Relaxed structures: Fm-3m Pd(100) on Fm-3m YP(100)

2 cells of Pd(100) on 1 of YP(100), with [010] along [011]; the film is strained by +2.9% and +2.9% in the plane and −4.5% along its normal. The learned potential PET-MAD placed the film on the substrate, for up to three pairs of terminations. DFT then relaxed up to 6 Å on each side of the interface, with the rest of the substrate held and the rest of the film rigid, and the same atoms of each slab alone.

The interface (P5Pd12Y5), relaxed in r2SCAN+rVV10:
22
Lattice="4.009 0 0 0 4.009 0 0 0 35.84" pbc="T T F"
P 2.005 2.008 6.644
Y 4.008 0.004 6.762
P 4.006 0.002 9.516
Y 2.004 2.006 9.49
Y 0 0 12.335
P 2.005 2.005 12.335
P 0.001 0 15.142
Y 2.005 2.005 15.161
Y 0.001 0 17.865
P 2.006 2.005 18.279
Pd 2.007 0.002 19.933
Pd 0.003 2.006 19.933
Pd 2.007 2.006 21.832
Pd 0.002 0.002 21.91
Pd 2.007 0.002 23.715
Pd 0.003 2.006 23.715
Pd 0.003 0.002 25.548
Pd 2.007 2.006 25.548
Pd 2.007 0.003 27.387
Pd 0.003 2.007 27.387
Pd 0.003 0.003 29.217
Pd 2.008 2.007 29.217

The strained slab of Fm-3m Pd(100) alone (Pd12), relaxed in r2SCAN+rVV10:
12
Lattice="4.009 0 0 0 4.009 0 0 0 22.4" pbc="T T F"
Pd 2.01 0.002 6.624
Pd 0.006 2.006 6.624
Pd 0.005 0.002 8.466
Pd 2.01 2.006 8.466
Pd 2.009 0.001 10.291
Pd 0.005 2.006 10.291
Pd 0.005 0.001 12.122
Pd 2.009 2.005 12.122
Pd 2.01 0.002 13.961
Pd 0.005 2.006 13.961
Pd 0.005 0.001 15.791
Pd 2.01 2.006 15.791
